Relaxed point defects in NbSi (Cmcm)

Each is one defect in a periodic cell, named by the atoms that it adds and removes. Nearby atoms may have rearranged, and its site needn't be the most stable one. Unless it was free, the lattice is the bulk crystal's, which may come from another functional.

Sn in place of one Nb atom (Nb23Si24Sn), relaxed in r2SCAN:
48
Lattice="0 9.4079 0 5.2664 -4.7039 -7.4319 -5.2664 4.7039 -7.4319" pbc="T T T"
Sn 0 1.685 -13.935
Si 0 4.228 -13.935
Si 1.737 0.76 -12.057
Nb -1.718 3.383 -12.125
Nb 1.718 3.383 -12.125
Nb 0 8.135 -12.123
Si -1.737 10.168 -12.057
Si 0 5.553 -12.035
Si 0 3.932 -10.256
Si 1.776 -0.771 -10.216
Nb -1.754 6.019 -10.187
Nb 1.754 6.019 -10.187
Si -1.776 8.637 -10.216
Nb 0 1.312 -10.079
Nb -1.741 3.317 -8.397
Nb 1.741 3.317 -8.397
Si 0 5.392 -8.372
Si -3.53 5.464 -8.381
Si 3.53 5.464 -8.381
Nb 0 8.023 -8.398
Nb 3.548 -1.321 -8.313
Si 1.781 0.703 -8.342
Nb -3.548 8.087 -8.313
Si -1.781 10.111 -8.342
Si 1.737 -0.802 -6.503
Nb 0 1.286 -6.503
Nb 3.463 1.394 -6.503
Si 0 3.894 -6.503
Si -3.451 3.965 -6.503
Si 3.451 3.965 -6.503
Nb -1.675 5.99 -6.503
Nb 1.675 5.99 -6.503
Si -1.737 8.606 -6.503
Nb -3.463 10.802 -6.503
Si 1.781 0.703 -4.664
Si -1.781 10.111 -4.664
Nb -1.741 3.317 -4.609
Nb 1.741 3.317 -4.609
Si 0 5.392 -4.634
Nb 0 8.023 -4.608
Nb 0 1.312 -2.927
Si 1.776 -0.771 -2.79
Nb -1.754 6.019 -2.819
Nb 1.754 6.019 -2.819
Si -1.776 8.637 -2.79
Si 0 3.932 -2.75
Si 0 5.553 -0.971
Nb 0 8.135 -0.883

Sn in place of one Si atom (Nb24Si23Sn), relaxed in r2SCAN:
48
Lattice="0 9.4079 0 5.2664 -4.7039 -7.4319 -5.2664 4.7039 -7.4319" pbc="T T T"
Nb 0 1.145 -13.935
Sn 0 3.788 -13.935
Si 1.767 0.757 -12.092
Nb 0 8.069 -12.076
Si -1.767 10.165 -12.092
Si 0 5.496 -12.043
Nb -1.832 3.365 -11.893
Nb 1.832 3.365 -11.893
Si 1.696 -0.71 -10.248
Nb 0 1.361 -10.219
Si 0 3.993 -10.21
Nb -1.768 6.063 -10.221
Nb 1.768 6.063 -10.221
Si -1.696 8.698 -10.248
Nb 3.435 -1.339 -8.545
Nb -3.435 8.069 -8.545
Si 1.744 0.745 -8.356
Nb -1.753 3.369 -8.426
Nb 1.753 3.369 -8.426
Nb 0 8.088 -8.366
Si -1.744 10.153 -8.356
Si -3.499 5.461 -8.346
Si 0 5.459 -8.35
Si 3.499 5.461 -8.346
Si 1.809 -0.778 -6.503
Nb 0 1.333 -6.503
Nb 3.478 1.349 -6.503
Si -3.453 3.919 -6.503
Si 0 3.938 -6.503
Si 3.453 3.919 -6.503
Nb -1.753 6.028 -6.503
Nb 1.753 6.028 -6.503
Si -1.809 8.63 -6.503
Nb -3.478 10.757 -6.503
Si 0 5.459 -4.656
Si 1.744 0.745 -4.649
Nb -1.753 3.369 -4.58
Nb 1.753 3.369 -4.58
Nb 0 8.088 -4.64
Si -1.744 10.153 -4.649
Si 1.696 -0.71 -2.758
Nb 0 1.361 -2.787
Si 0 3.993 -2.796
Nb -1.768 6.063 -2.785
Nb 1.768 6.063 -2.785
Si -1.696 8.698 -2.758
Si 0 5.496 -0.963
Nb 0 8.069 -0.93
